Relaxed surfaces of CsNaTe (P4/nmm)

Miller indices refer to the conventional cell with roughly a = 5.3 Å, c = 8.6 Å. A slab's termination, or an adsorbate's site, needn't be the most stable one. Unless it was free, the lattice is the bulk crystal's, which may come from another functional.

A (100) slab (6 Cs, 6 Na and 6 Te atoms), relaxed in r2SCAN+rVV10:
18
Lattice="5.1649 0 0 0 8.355 0 0 0 29.2922" pbc="T T F"
Cs 3.874 2.577 7.882
Na 1.291 7.607 8.098
Te 3.874 6.235 8.201
Te 1.291 1.422 10.464
Na 3.874 8.067 10.657
Cs 1.291 5.196 10.861
Cs 3.874 2.785 13.176
Na 1.291 8.288 13.279
Te 3.874 6.61 13.454
Te 1.291 1.745 15.838
Na 3.874 0.067 16.013
Cs 1.291 5.57 16.116
Cs 3.874 3.159 18.431
Na 1.291 0.288 18.636
Te 3.874 6.932 18.829
Te 1.291 2.12 21.091
Na 3.874 0.748 21.194
Cs 1.291 5.778 21.41

A (100) slab (12 Cs, 12 Na and 12 Te atoms), relaxed in r2SCAN+rVV10 with the first 18 atoms held:
36
Lattice="5.1649 0 0 0 16.7099 0 0 0 31.8746" pbc="T T F"
Na 1.291 0 13.355
Cs 3.874 2.887 13.355
Te 3.874 6.667 13.355
Na 1.291 8.355 13.355
Cs 3.874 11.242 13.355
Te 3.874 15.022 13.355
Na 3.874 0 15.937
Te 1.291 1.688 15.937
Cs 1.291 5.468 15.937
Na 3.874 8.355 15.937
Te 1.291 10.043 15.937
Cs 1.291 13.823 15.937
Na 1.291 0 18.52
Cs 3.874 2.887 18.52
Te 3.874 6.667 18.52
Na 1.291 8.355 18.52
Cs 3.874 11.242 18.52
Te 3.874 15.022 18.52
Cs 3.874 3.003 7.947
Na 1.291 8.192 8.146
Te 3.874 6.574 8.224
Te 1.291 1.49 10.457
Na 3.874 8.498 10.592
Cs 1.291 5.443 10.745
Cs 1.291 13.736 10.672
Te 1.291 10.11 10.78
Na 3.874 0.122 10.906
Na 3.874 8.476 20.969
Te 1.291 1.755 21.094
Cs 1.291 13.798 21.129
Cs 1.291 5.381 21.202
Na 3.874 0.143 21.283
Te 1.291 9.845 21.418
Te 3.874 14.929 23.651
Na 1.291 16.546 23.729
Cs 3.874 11.357 23.928

A (100) slab (8 Cs, 8 Na and 8 Te atoms), relaxed in r2SCAN+rVV10 with the first 6 atoms held:
24
Lattice="5.1649 0 0 0 8.355 0 0 0 34.457" pbc="T T F"
Na 3.874 0 15.937
Te 1.291 1.688 15.937
Cs 1.291 5.468 15.937
Na 1.291 0 18.52
Cs 3.874 2.887 18.52
Te 3.874 6.667 18.52
Cs 3.874 2.737 7.853
Na 1.291 7.791 8.016
Te 3.874 6.416 8.077
Te 1.291 1.558 10.452
Na 3.874 8.191 10.574
Cs 1.291 5.325 10.726
Cs 3.874 2.825 13.201
Na 1.291 8.345 13.245
Te 3.874 6.665 13.315
Te 1.291 1.69 21.142
Na 3.874 0.01 21.212
Cs 1.291 5.53 21.256
Cs 3.874 3.03 23.731
Na 1.291 0.163 23.883
Te 3.874 6.796 24.005
Na 3.874 0.564 26.441
Te 1.291 1.939 26.38
Cs 1.291 5.618 26.604
